Relaxed structures from a DFT study of an adlayer of atomic Br on Si-terminated C49-TiSi2(021) (axes a < c < b)

They can include metastable forms and reference structures, such as a clean host or a free molecule. Learned potentials proposed many of the starting structures, and made any amorphous part.

A slab (BrSi60Ti30), relaxed in rev-vdW-DF2 with the first 50 atoms held:
91
Lattice="11.7086 0 0 -1.6479 11.592 0 0 0 25" pbc="T T F"
Si 1.822 2.099 6
Si 10.859 4.418 6
Si 8.188 6.736 6
Si 5.517 9.055 6
Si 2.845 11.373 6
Si 8.806 2.053 6.371
Si 6.135 4.371 6.371
Si 3.464 6.689 6.371
Si 0.793 9.008 6.371
Si 9.83 11.326 6.371
Ti 7.108 0.096 7.026
Ti 4.437 2.414 7.026
Ti 1.766 4.732 7.026
Ti -0.906 7.051 7.026
Ti 8.132 9.369 7.026
Ti 11.299 2.226 7.299
Ti 8.627 4.544 7.299
Ti 5.956 6.863 7.299
Ti 3.285 9.181 7.299
Ti 0.614 11.499 7.299
Si 9.6 0.269 7.954
Si 6.929 2.587 7.954
Si 4.258 4.906 7.954
Si 1.586 7.224 7.954
Si -1.085 9.543 7.954
Si 4.876 0.222 8.325
Si 2.205 2.541 8.325
Si -0.466 4.859 8.325
Si 8.571 7.177 8.325
Si 5.9 9.496 8.325
Si 0.732 0.844 9.162
Si 9.77 3.162 9.162
Si 7.098 5.481 9.162
Si 4.427 7.799 9.162
Si 1.756 10.117 9.162
Si 7.717 0.797 9.533
Si 5.045 3.115 9.533
Si 2.374 5.434 9.533
Si -0.297 7.752 9.533
Si 8.74 10.07 9.533
Ti 3.347 1.158 10.188
Ti 0.676 3.477 10.188
Ti 9.713 5.795 10.188
Ti 7.042 8.114 10.188
Ti 4.371 10.432 10.188
Ti 10.209 0.97 10.46
Ti 7.538 3.289 10.46
Ti 4.866 5.607 10.46
Ti 2.195 7.926 10.46
Ti -0.476 10.244 10.46
Si 5.841 1.333 11.135
Si 3.18 3.652 11.128
Si 0.508 5.981 11.142
Si 9.534 8.299 11.128
Si 6.864 10.608 11.135
Si 1.147 1.31 11.505
Si 10.146 3.596 11.489
Si 7.501 5.956 11.505
Si 4.835 8.275 11.51
Si 2.17 10.589 11.51
Si 8.69 1.919 12.328
Si 6.026 4.257 12.318
Si 3.364 6.58 12.328
Si 0.699 8.893 12.328
Si 9.733 11.202 12.318
Si 3.921 1.815 12.809
Si 1.287 4.13 12.808
Si 10.274 6.492 12.808
Si 7.611 8.774 12.809
Si 4.943 11.092 12.808
Ti 11.255 2.129 13.321
Ti 8.537 4.487 13.321
Ti 5.903 6.803 13.32
Ti 3.231 9.119 13.339
Ti 0.562 11.439 13.32
Ti 6.451 2.042 13.614
Ti 3.788 4.36 13.612
Ti 10.149 9.001 13.612
Ti 7.479 11.311 13.614
Ti 1.115 6.681 13.66
Si 11.006 4.587 14.158
Si 4.79 0.118 14.367
Si 2.13 2.418 14.372
Si 8.461 7.086 14.372
Si 5.809 9.396 14.368
Si 8.88 2.138 14.646
Si 6.209 4.462 14.636
Si 3.578 6.781 14.638
Si 0.867 9.133 14.638
Si 9.91 11.412 14.636
Br 0.223 5.653 16.024

A slab (BrSi60Ti30), relaxed in rev-vdW-DF2 with the first 50 atoms held:
91
Lattice="11.7086 0 0 -1.6479 11.592 0 0 0 25" pbc="T T F"
Si 1.822 2.099 6
Si 10.859 4.418 6
Si 8.188 6.736 6
Si 5.517 9.055 6
Si 2.845 11.373 6
Si 8.806 2.053 6.371
Si 6.135 4.371 6.371
Si 3.464 6.689 6.371
Si 0.793 9.008 6.371
Si 9.83 11.326 6.371
Ti 7.108 0.096 7.026
Ti 4.437 2.414 7.026
Ti 1.766 4.732 7.026
Ti -0.906 7.051 7.026
Ti 8.132 9.369 7.026
Ti 11.299 2.226 7.299
Ti 8.627 4.544 7.299
Ti 5.956 6.863 7.299
Ti 3.285 9.181 7.299
Ti 0.614 11.499 7.299
Si 9.6 0.269 7.954
Si 6.929 2.587 7.954
Si 4.258 4.906 7.954
Si 1.586 7.224 7.954
Si -1.085 9.543 7.954
Si 4.876 0.222 8.325
Si 2.205 2.541 8.325
Si -0.466 4.859 8.325
Si 8.571 7.177 8.325
Si 5.9 9.496 8.325
Si 0.732 0.844 9.162
Si 9.77 3.162 9.162
Si 7.098 5.481 9.162
Si 4.427 7.799 9.162
Si 1.756 10.117 9.162
Si 7.717 0.797 9.533
Si 5.045 3.115 9.533
Si 2.374 5.434 9.533
Si -0.297 7.752 9.533
Si 8.74 10.07 9.533
Ti 3.347 1.158 10.188
Ti 0.676 3.477 10.188
Ti 9.713 5.795 10.188
Ti 7.042 8.114 10.188
Ti 4.371 10.432 10.188
Ti 10.209 0.97 10.46
Ti 7.538 3.289 10.46
Ti 4.866 5.607 10.46
Ti 2.195 7.926 10.46
Ti -0.476 10.244 10.46
Si 5.843 1.335 11.136
Si 3.172 3.665 11.14
Si 0.511 5.974 11.14
Si 9.537 8.291 11.136
Si 6.868 10.612 11.14
Si 1.148 1.317 11.512
Si 10.18 3.64 11.512
Si 7.525 5.937 11.487
Si 4.822 8.255 11.497
Si 2.148 10.604 11.487
Si 8.706 1.944 12.324
Si 6.022 4.259 12.32
Si 0.698 8.88 12.32
Si 9.737 11.212 12.324
Si 3.427 6.647 12.534
Si 3.921 1.831 12.791
Si 1.238 4.125 12.769
Si 10.298 6.458 12.791
Si 7.639 8.79 12.804
Si 4.956 11.119 12.804
Ti 11.237 2.155 13.325
Ti 8.566 4.49 13.326
Ti 6.023 6.79 13.311
Ti 3.204 9.237 13.311
Ti 0.568 11.431 13.326
Ti 6.454 2.067 13.617
Ti 3.742 4.345 13.64
Ti 1.104 6.635 13.64
Ti 10.175 8.999 13.617
Ti 7.489 11.327 13.615
Si 4.787 0.163 14.343
Si 2.091 2.377 14.309
Si -0.613 4.723 14.309
Si 8.525 7.081 14.343
Si 5.834 9.421 14.409
Si 8.874 2.152 14.64
Si 6.175 4.493 14.631
Si 0.908 9.064 14.631
Si 9.919 11.407 14.64
Si 4.198 7.535 14.894
Br 2.551 5.638 15.694

A slab (Br5Si60Ti30), relaxed in rev-vdW-DF2 with the first 50 atoms held:
95
Lattice="11.7086 0 0 -1.6479 11.592 0 0 0 25" pbc="T T F"
Si 1.822 2.099 6
Si 10.859 4.418 6
Si 8.188 6.736 6
Si 5.517 9.055 6
Si 2.845 11.373 6
Si 8.806 2.053 6.371
Si 6.135 4.371 6.371
Si 3.464 6.689 6.371
Si 0.793 9.008 6.371
Si 9.83 11.326 6.371
Ti 7.108 0.096 7.026
Ti 4.437 2.414 7.026
Ti 1.766 4.732 7.026
Ti -0.906 7.051 7.026
Ti 8.132 9.369 7.026
Ti 11.299 2.226 7.299
Ti 8.627 4.544 7.299
Ti 5.956 6.863 7.299
Ti 3.285 9.181 7.299
Ti 0.614 11.499 7.299
Si 9.6 0.269 7.954
Si 6.929 2.587 7.954
Si 4.258 4.906 7.954
Si 1.586 7.224 7.954
Si -1.085 9.543 7.954
Si 4.876 0.222 8.325
Si 2.205 2.541 8.325
Si -0.466 4.859 8.325
Si 8.571 7.177 8.325
Si 5.9 9.496 8.325
Si 0.732 0.844 9.162
Si 9.77 3.162 9.162
Si 7.098 5.481 9.162
Si 4.427 7.799 9.162
Si 1.756 10.117 9.162
Si 7.717 0.797 9.533
Si 5.045 3.115 9.533
Si 2.374 5.434 9.533
Si -0.297 7.752 9.533
Si 8.74 10.07 9.533
Ti 3.347 1.158 10.188
Ti 0.676 3.477 10.188
Ti 9.713 5.795 10.188
Ti 7.042 8.114 10.188
Ti 4.371 10.432 10.188
Ti 10.209 0.97 10.46
Ti 7.538 3.289 10.46
Ti 4.866 5.607 10.46
Ti 2.195 7.926 10.46
Ti -0.476 10.244 10.46
Si 5.847 1.341 11.123
Si 3.176 3.659 11.123
Si 0.504 5.977 11.123
Si 9.542 8.296 11.123
Si 6.87 10.614 11.123
Si 1.088 1.254 11.466
Si 10.126 3.572 11.466
Si 7.454 5.891 11.466
Si 4.783 8.209 11.466
Si 2.112 10.527 11.466
Si 8.655 1.878 12.315
Si 5.984 4.196 12.315
Si 3.312 6.515 12.315
Si 0.641 8.833 12.315
Si 9.679 11.152 12.315
Si 3.928 1.827 12.784
Si 1.256 4.146 12.784
Si 10.293 6.464 12.784
Si 7.622 8.782 12.784
Si 4.951 11.101 12.784
Ti 11.2 2.113 13.279
Ti 8.529 4.431 13.279
Ti 5.857 6.749 13.279
Ti 3.186 9.068 13.279
Ti 0.515 11.386 13.279
Ti 6.435 2.018 13.65
Ti 3.764 4.336 13.65
Ti 1.092 6.655 13.65
Ti 10.13 8.974 13.65
Ti 7.459 11.292 13.65
Si 1.93 2.224 14.159
Si 10.967 4.542 14.159
Si 8.295 6.86 14.159
Si 5.625 9.178 14.159
Si 2.954 11.497 14.159
Si 8.898 2.157 14.629
Si 6.226 4.475 14.629
Si 3.554 6.794 14.629
Si 0.884 9.113 14.629
Si 9.921 11.431 14.629
Br 5.54 0.987 16.013
Br 2.869 3.305 16.013
Br 0.198 5.624 16.013
Br 9.235 7.942 16.013
Br 6.563 10.261 16.013

A slab (Br5Si60Ti30), relaxed in rev-vdW-DF2 with the first 50 atoms held:
95
Lattice="11.7086 0 0 -1.6479 11.592 0 0 0 25" pbc="T T F"
Si 1.822 2.099 6
Si 10.859 4.418 6
Si 8.188 6.736 6
Si 5.517 9.055 6
Si 2.845 11.373 6
Si 8.806 2.053 6.371
Si 6.135 4.371 6.371
Si 3.464 6.689 6.371
Si 0.793 9.008 6.371
Si 9.83 11.326 6.371
Ti 7.108 0.096 7.026
Ti 4.437 2.414 7.026
Ti 1.766 4.732 7.026
Ti -0.906 7.051 7.026
Ti 8.132 9.369 7.026
Ti 11.299 2.226 7.299
Ti 8.627 4.544 7.299
Ti 5.956 6.863 7.299
Ti 3.285 9.181 7.299
Ti 0.614 11.499 7.299
Si 9.6 0.269 7.954
Si 6.929 2.587 7.954
Si 4.258 4.906 7.954
Si 1.586 7.224 7.954
Si -1.085 9.543 7.954
Si 4.876 0.222 8.325
Si 2.205 2.541 8.325
Si -0.466 4.859 8.325
Si 8.571 7.177 8.325
Si 5.9 9.496 8.325
Si 0.732 0.844 9.162
Si 9.77 3.162 9.162
Si 7.098 5.481 9.162
Si 4.427 7.799 9.162
Si 1.756 10.117 9.162
Si 7.717 0.797 9.533
Si 5.045 3.115 9.533
Si 2.374 5.434 9.533
Si -0.297 7.752 9.533
Si 8.74 10.07 9.533
Ti 3.347 1.158 10.188
Ti 0.676 3.477 10.188
Ti 9.713 5.795 10.188
Ti 7.042 8.114 10.188
Ti 4.371 10.432 10.188
Ti 10.209 0.97 10.46
Ti 7.538 3.289 10.46
Ti 4.866 5.607 10.46
Ti 2.195 7.926 10.46
Ti -0.476 10.244 10.46
Si 5.85 1.333 11.132
Si 3.179 3.663 11.126
Si 0.508 5.984 11.121
Si 9.537 8.301 11.128
Si 6.863 10.606 11.12
Si 1.098 1.253 11.471
Si 10.127 3.582 11.472
Si 7.452 5.904 11.476
Si 4.817 8.252 11.489
Si 2.124 10.527 11.483
Si 8.66 1.891 12.318
Si 5.99 4.214 12.323
Si 3.333 6.54 12.312
Si 0.665 8.849 12.323
Si 9.688 11.155 12.313
Si 3.939 1.823 12.795
Si 1.258 4.154 12.794
Si 10.295 6.473 12.787
Si 7.584 8.789 12.798
Si 4.956 11.061 12.794
Ti 11.21 2.119 13.278
Ti 8.529 4.441 13.3
Ti 5.844 6.789 13.298
Ti 3.22 9.063 13.294
Ti 0.52 11.38 13.292
Ti 1.082 6.687 13.64
Ti 10.158 8.972 13.636
Ti 7.467 11.297 13.608
Ti 6.444 2.015 13.663
Ti 3.767 4.345 13.659
Si 1.943 2.23 14.159
Si 10.978 4.56 14.169
Si 8.303 6.903 14.16
Si 2.966 11.488 14.168
Si 5.781 9.358 14.37
Si 8.913 2.128 14.635
Si 6.226 4.474 14.633
Si 3.532 6.802 14.626
Si 9.901 11.417 14.632
Si 0.847 9.072 14.752
Br 5.641 0.906 16.014
Br 2.886 3.29 16.019
Br 0.186 5.665 16.011
Br 9.175 8.02 16.013
Br 1.229 9.449 17.003

A slab (Br5Si60Ti30), relaxed in rev-vdW-DF2 with the first 50 atoms held:
95
Lattice="11.7086 0 0 -1.6479 11.592 0 0 0 25" pbc="T T F"
Si 1.822 2.099 6
Si 10.859 4.418 6
Si 8.188 6.736 6
Si 5.517 9.055 6
Si 2.845 11.373 6
Si 8.806 2.053 6.371
Si 6.135 4.371 6.371
Si 3.464 6.689 6.371
Si 0.793 9.008 6.371
Si 9.83 11.326 6.371
Ti 7.108 0.096 7.026
Ti 4.437 2.414 7.026
Ti 1.766 4.732 7.026
Ti -0.906 7.051 7.026
Ti 8.132 9.369 7.026
Ti 11.299 2.226 7.299
Ti 8.627 4.544 7.299
Ti 5.956 6.863 7.299
Ti 3.285 9.181 7.299
Ti 0.614 11.499 7.299
Si 9.6 0.269 7.954
Si 6.929 2.587 7.954
Si 4.258 4.906 7.954
Si 1.586 7.224 7.954
Si -1.085 9.543 7.954
Si 4.876 0.222 8.325
Si 2.205 2.541 8.325
Si -0.466 4.859 8.325
Si 8.571 7.177 8.325
Si 5.9 9.496 8.325
Si 0.732 0.844 9.162
Si 9.77 3.162 9.162
Si 7.098 5.481 9.162
Si 4.427 7.799 9.162
Si 1.756 10.117 9.162
Si 7.717 0.797 9.533
Si 5.045 3.115 9.533
Si 2.374 5.434 9.533
Si -0.297 7.752 9.533
Si 8.74 10.07 9.533
Ti 3.347 1.158 10.188
Ti 0.676 3.477 10.188
Ti 9.713 5.795 10.188
Ti 7.042 8.114 10.188
Ti 4.371 10.432 10.188
Ti 10.209 0.97 10.46
Ti 7.538 3.289 10.46
Ti 4.866 5.607 10.46
Ti 2.195 7.926 10.46
Ti -0.476 10.244 10.46
Si 5.85 1.336 11.132
Si 3.18 3.665 11.121
Si 0.51 5.983 11.121
Si 9.537 8.298 11.131
Si 6.863 10.606 11.116
Si 1.099 1.256 11.473
Si 10.126 3.584 11.473
Si 7.449 5.901 11.477
Si 4.816 8.248 11.489
Si 2.123 10.524 11.477
Si 8.661 1.891 12.318
Si 5.987 4.213 12.322
Si 3.339 6.545 12.309
Si 0.657 8.839 12.322
Si 9.69 11.159 12.318
Si 3.937 1.835 12.799
Si 1.26 4.149 12.787
Si 10.3 6.474 12.799
Si 7.583 8.789 12.785
Si 4.963 11.062 12.785
Ti 11.211 2.125 13.276
Ti 8.526 4.437 13.304
Ti 5.841 6.793 13.292
Ti 3.232 9.057 13.293
Ti 0.522 11.384 13.303
Ti 3.755 4.37 13.64
Ti 1.127 6.651 13.64
Ti 7.46 11.294 13.605
Ti 6.442 2.02 13.662
Ti 10.13 8.981 13.661
Si 1.95 2.237 14.17
Si 10.978 4.565 14.17
Si 8.293 6.889 14.152
Si 2.982 11.498 14.152
Si 5.775 9.352 14.364
Si 8.913 2.122 14.635
Si 6.208 4.487 14.634
Si 0.897 9.095 14.634
Si 9.884 11.441 14.635
Si 3.52 6.753 14.739
Br 5.636 0.905 16.014
Br 2.89 3.319 16.013
Br 0.209 5.648 16.013
Br 9.141 8.026 16.014
Br 3.846 7.12 17.001

A slab (Br5Si60Ti30), relaxed in rev-vdW-DF2 with the first 50 atoms held:
95
Lattice="11.7086 0 0 -1.6479 11.592 0 0 0 25" pbc="T T F"
Si 1.822 2.099 6
Si 10.859 4.418 6
Si 8.188 6.736 6
Si 5.517 9.055 6
Si 2.845 11.373 6
Si 8.806 2.053 6.371
Si 6.135 4.371 6.371
Si 3.464 6.689 6.371
Si 0.793 9.008 6.371
Si 9.83 11.326 6.371
Ti 7.108 0.096 7.026
Ti 4.437 2.414 7.026
Ti 1.766 4.732 7.026
Ti -0.906 7.051 7.026
Ti 8.132 9.369 7.026
Ti 11.299 2.226 7.299
Ti 8.627 4.544 7.299
Ti 5.956 6.863 7.299
Ti 3.285 9.181 7.299
Ti 0.614 11.499 7.299
Si 9.6 0.269 7.954
Si 6.929 2.587 7.954
Si 4.258 4.906 7.954
Si 1.586 7.224 7.954
Si -1.085 9.543 7.954
Si 4.876 0.222 8.325
Si 2.205 2.541 8.325
Si -0.466 4.859 8.325
Si 8.571 7.177 8.325
Si 5.9 9.496 8.325
Si 0.732 0.844 9.162
Si 9.77 3.162 9.162
Si 7.098 5.481 9.162
Si 4.427 7.799 9.162
Si 1.756 10.117 9.162
Si 7.717 0.797 9.533
Si 5.045 3.115 9.533
Si 2.374 5.434 9.533
Si -0.297 7.752 9.533
Si 8.74 10.07 9.533
Ti 3.347 1.158 10.188
Ti 0.676 3.477 10.188
Ti 9.713 5.795 10.188
Ti 7.042 8.114 10.188
Ti 4.371 10.432 10.188
Ti 10.209 0.97 10.46
Ti 7.538 3.289 10.46
Ti 4.866 5.607 10.46
Ti 2.195 7.926 10.46
Ti -0.476 10.244 10.46
Si 5.844 1.336 11.116
Si 3.18 3.653 11.133
Si 0.507 5.98 11.126
Si 9.544 8.3 11.127
Si 6.864 10.621 11.129
Si 1.097 1.252 11.475
Si 10.134 3.575 11.478
Si 7.454 5.895 11.472
Si 4.783 8.22 11.475
Si 2.147 10.569 11.488
Si 8.672 1.891 12.313
Si 5.986 4.203 12.313
Si 3.317 6.532 12.323
Si 0.661 8.856 12.314
Si 9.69 11.157 12.322
Si 3.943 1.784 12.793
Si 1.255 4.146 12.794
Si 10.297 6.459 12.79
Si 7.618 8.794 12.8
Si 4.907 11.107 12.79
Ti 11.204 2.109 13.291
Ti 8.534 4.434 13.274
Ti 5.856 6.751 13.303
Ti 3.176 9.101 13.29
Ti 0.549 11.381 13.297
Ti 6.465 2.018 13.595
Ti 3.774 4.329 13.661
Ti 1.094 6.657 13.661
Ti 10.13 8.979 13.661
Ti 7.435 11.332 13.651
Si 1.96 2.228 14.151
Si 10.962 4.532 14.178
Si 8.301 6.871 14.16
Si 5.624 9.211 14.163
Si 4.761 0.084 14.374
Si 6.251 4.425 14.632
Si 3.553 6.792 14.633
Si 0.885 9.111 14.625
Si 9.9 11.438 14.633
Si 8.836 2.125 14.745
Br 2.968 3.221 16.015
Br 0.219 5.609 16.016
Br 9.217 7.959 16.018
Br 6.463 10.36 16.015
Br 9.226 2.538 16.989

A slab (Br7Si60Ti30), relaxed in rev-vdW-DF2 with the first 50 atoms held:
97
Lattice="11.7086 0 0 -1.6479 11.592 0 0 0 25" pbc="T T F"
Si 1.822 2.099 6
Si 10.859 4.418 6
Si 8.188 6.736 6
Si 5.517 9.055 6
Si 2.845 11.373 6
Si 8.806 2.053 6.371
Si 6.135 4.371 6.371
Si 3.464 6.689 6.371
Si 0.793 9.008 6.371
Si 9.83 11.326 6.371
Ti 7.108 0.096 7.026
Ti 4.437 2.414 7.026
Ti 1.766 4.732 7.026
Ti -0.906 7.051 7.026
Ti 8.132 9.369 7.026
Ti 11.299 2.226 7.299
Ti 8.627 4.544 7.299
Ti 5.956 6.863 7.299
Ti 3.285 9.181 7.299
Ti 0.614 11.499 7.299
Si 9.6 0.269 7.954
Si 6.929 2.587 7.954
Si 4.258 4.906 7.954
Si 1.586 7.224 7.954
Si -1.085 9.543 7.954
Si 4.876 0.222 8.325
Si 2.205 2.541 8.325
Si -0.466 4.859 8.325
Si 8.571 7.177 8.325
Si 5.9 9.496 8.325
Si 0.732 0.844 9.162
Si 9.77 3.162 9.162
Si 7.098 5.481 9.162
Si 4.427 7.799 9.162
Si 1.756 10.117 9.162
Si 7.717 0.797 9.533
Si 5.045 3.115 9.533
Si 2.374 5.434 9.533
Si -0.297 7.752 9.533
Si 8.74 10.07 9.533
Ti 3.347 1.158 10.188
Ti 0.676 3.477 10.188
Ti 9.713 5.795 10.188
Ti 7.042 8.114 10.188
Ti 4.371 10.432 10.188
Ti 10.209 0.97 10.46
Ti 7.538 3.289 10.46
Ti 4.866 5.607 10.46
Ti 2.195 7.926 10.46
Ti -0.476 10.244 10.46
Si 5.849 1.342 11.12
Si 3.177 3.662 11.12
Si 0.505 5.978 11.12
Si 9.542 8.296 11.126
Si 6.87 10.615 11.119
Si 1.086 1.253 11.471
Si 10.125 3.573 11.479
Si 7.451 5.887 11.471
Si 4.784 8.209 11.479
Si 2.111 10.525 11.471
Si 8.662 1.885 12.315
Si 5.979 4.191 12.313
Si 3.318 6.522 12.315
Si 0.64 8.83 12.317
Si 9.676 11.15 12.317
Si 3.929 1.829 12.793
Si 1.245 4.144 12.782
Si 10.297 6.451 12.792
Si 7.609 8.784 12.792
Si 4.951 11.09 12.782
Ti 11.195 2.109 13.283
Ti 8.521 4.422 13.285
Ti 5.85 6.74 13.285
Ti 3.183 9.062 13.283
Ti 0.51 11.381 13.293
Ti 6.459 2.008 13.641
Ti 3.75 4.359 13.641
Ti 1.117 6.642 13.642
Ti 7.442 11.315 13.642
Ti 10.127 8.97 13.662
Si 8.299 6.864 14.148
Si 1.942 2.236 14.159
Si 10.962 4.536 14.18
Si 5.619 9.173 14.18
Si 2.964 11.511 14.158
Si 6.213 4.46 14.628
Si 0.891 9.086 14.632
Si 9.894 11.435 14.632
Si 8.856 2.11 14.745
Si 3.514 6.746 14.745
Br 5.557 0.987 16.005
Br 2.866 3.322 16.005
Br 0.22 5.626 16.004
Br 9.224 7.93 16.011
Br 6.563 10.283 16.004
Br 9.198 2.515 16.995
Br 3.866 7.143 16.995

A slab (Br7Si60Ti30), relaxed in rev-vdW-DF2 with the first 50 atoms held:
97
Lattice="11.7086 0 0 -1.6479 11.592 0 0 0 25" pbc="T T F"
Si 1.822 2.099 6
Si 10.859 4.418 6
Si 8.188 6.736 6
Si 5.517 9.055 6
Si 2.845 11.373 6
Si 8.806 2.053 6.371
Si 6.135 4.371 6.371
Si 3.464 6.689 6.371
Si 0.793 9.008 6.371
Si 9.83 11.326 6.371
Ti 7.108 0.096 7.026
Ti 4.437 2.414 7.026
Ti 1.766 4.732 7.026
Ti -0.906 7.051 7.026
Ti 8.132 9.369 7.026
Ti 11.299 2.226 7.299
Ti 8.627 4.544 7.299
Ti 5.956 6.863 7.299
Ti 3.285 9.181 7.299
Ti 0.614 11.499 7.299
Si 9.6 0.269 7.954
Si 6.929 2.587 7.954
Si 4.258 4.906 7.954
Si 1.586 7.224 7.954
Si -1.085 9.543 7.954
Si 4.876 0.222 8.325
Si 2.205 2.541 8.325
Si -0.466 4.859 8.325
Si 8.571 7.177 8.325
Si 5.9 9.496 8.325
Si 0.732 0.844 9.162
Si 9.77 3.162 9.162
Si 7.098 5.481 9.162
Si 4.427 7.799 9.162
Si 1.756 10.117 9.162
Si 7.717 0.797 9.533
Si 5.045 3.115 9.533
Si 2.374 5.434 9.533
Si -0.297 7.752 9.533
Si 8.74 10.07 9.533
Ti 3.347 1.158 10.188
Ti 0.676 3.477 10.188
Ti 9.713 5.795 10.188
Ti 7.042 8.114 10.188
Ti 4.371 10.432 10.188
Ti 10.209 0.97 10.46
Ti 7.538 3.289 10.46
Ti 4.866 5.607 10.46
Ti 2.195 7.926 10.46
Ti -0.476 10.244 10.46
Si 5.848 1.342 11.12
Si 3.173 3.658 11.125
Si 0.504 5.975 11.125
Si 9.543 8.297 11.12
Si 6.875 10.62 11.118
Si 1.084 1.252 11.478
Si 10.124 3.568 11.478
Si 7.454 5.89 11.47
Si 4.783 8.209 11.472
Si 2.111 10.527 11.47
Si 8.659 1.884 12.32
Si 5.98 4.195 12.312
Si 3.312 6.514 12.321
Si 0.64 8.829 12.312
Si 9.684 11.156 12.32
Si 3.918 1.825 12.79
Si 1.243 4.13 12.789
Si 10.293 6.454 12.79
Si 7.621 8.787 12.784
Si 4.955 11.1 12.785
Ti 11.188 2.098 13.278
Ti 8.522 4.424 13.278
Ti 5.858 6.745 13.291
Ti 3.183 9.067 13.291
Ti 0.509 11.378 13.278
Ti 6.46 2.005 13.636
Ti 10.113 8.996 13.636
Ti 7.475 11.311 13.64
Ti 3.761 4.33 13.663
Ti 1.086 6.652 13.663
Si 1.913 2.206 14.17
Si 10.952 4.523 14.17
Si 8.309 6.872 14.158
Si 5.642 9.199 14.168
Si 2.963 11.512 14.158
Si 6.231 4.447 14.626
Si 3.549 6.787 14.634
Si 0.854 9.113 14.626
Si 8.861 2.11 14.754
Si 9.879 11.388 14.754
Br 5.561 0.985 16.002
Br 2.864 3.295 16.01
Br 0.188 5.618 16.01
Br 9.23 7.963 16.002
Br 6.583 10.283 16.006
Br 0.308 0.069 16.992
Br 9.063 2.632 16.992

A slab (Br7Si60Ti30), relaxed in rev-vdW-DF2 with the first 50 atoms held:
97
Lattice="11.7086 0 0 -1.6479 11.592 0 0 0 25" pbc="T T F"
Si 1.822 2.099 6
Si 10.859 4.418 6
Si 8.188 6.736 6
Si 5.517 9.055 6
Si 2.845 11.373 6
Si 8.806 2.053 6.371
Si 6.135 4.371 6.371
Si 3.464 6.689 6.371
Si 0.793 9.008 6.371
Si 9.83 11.326 6.371
Ti 7.108 0.096 7.026
Ti 4.437 2.414 7.026
Ti 1.766 4.732 7.026
Ti -0.906 7.051 7.026
Ti 8.132 9.369 7.026
Ti 11.299 2.226 7.299
Ti 8.627 4.544 7.299
Ti 5.956 6.863 7.299
Ti 3.285 9.181 7.299
Ti 0.614 11.499 7.299
Si 9.6 0.269 7.954
Si 6.929 2.587 7.954
Si 4.258 4.906 7.954
Si 1.586 7.224 7.954
Si -1.085 9.543 7.954
Si 4.876 0.222 8.325
Si 2.205 2.541 8.325
Si -0.466 4.859 8.325
Si 8.571 7.177 8.325
Si 5.9 9.496 8.325
Si 0.732 0.844 9.162
Si 9.77 3.162 9.162
Si 7.098 5.481 9.162
Si 4.427 7.799 9.162
Si 1.756 10.117 9.162
Si 7.717 0.797 9.533
Si 5.045 3.115 9.533
Si 2.374 5.434 9.533
Si -0.297 7.752 9.533
Si 8.74 10.07 9.533
Ti 3.347 1.158 10.188
Ti 0.676 3.477 10.188
Ti 9.713 5.795 10.188
Ti 7.042 8.114 10.188
Ti 4.371 10.432 10.188
Ti 10.209 0.97 10.46
Ti 7.538 3.289 10.46
Ti 4.866 5.607 10.46
Ti 2.195 7.926 10.46
Ti -0.476 10.244 10.46
Si 5.84 1.345 11.132
Si 3.171 3.651 11.121
Si 0.514 5.972 11.131
Si 9.547 8.301 11.124
Si 6.874 10.619 11.123
Si 1.125 1.298 11.499
Si 10.138 3.574 11.489
Si 7.461 5.89 11.477
Si 4.782 8.216 11.484
Si 2.107 10.538 11.488
Si 8.678 1.893 12.33
Si 5.989 4.194 12.309
Si 3.322 6.53 12.321
Si 0.651 8.856 12.335
Si 9.696 11.174 12.311
Si 3.883 1.826 12.812
Si 1.262 4.104 12.807
Si 10.308 6.457 12.796
Si 7.618 8.788 12.8
Si 4.944 11.099 12.788
Ti 11.227 2.102 13.302
Ti 8.53 4.424 13.3
Ti 5.859 6.746 13.282
Ti 3.175 9.068 13.29
Ti 0.498 11.414 13.303
Ti 6.455 2.013 13.643
Ti 3.759 4.361 13.598
Ti 1.119 6.667 13.646
Ti 10.155 8.963 13.641
Ti 7.446 11.315 13.648
Si 11 4.551 14.178
Si 8.316 6.879 14.156
Si 5.622 9.183 14.176
Si 2.955 11.523 14.169
Si 2.084 2.404 14.377
Si 6.181 4.462 14.628
Si 9.902 11.409 14.624
Si 8.853 2.107 14.757
Si 3.512 6.725 14.756
Si 0.842 9.058 14.764
Br 5.481 1.058 16.009
Br 0.292 5.566 16.018
Br 9.269 7.929 16.006
Br 6.548 10.294 16.007
Br 9.244 2.505 16.993
Br 4.029 7.058 16.97
Br 1.055 9.634 16.981
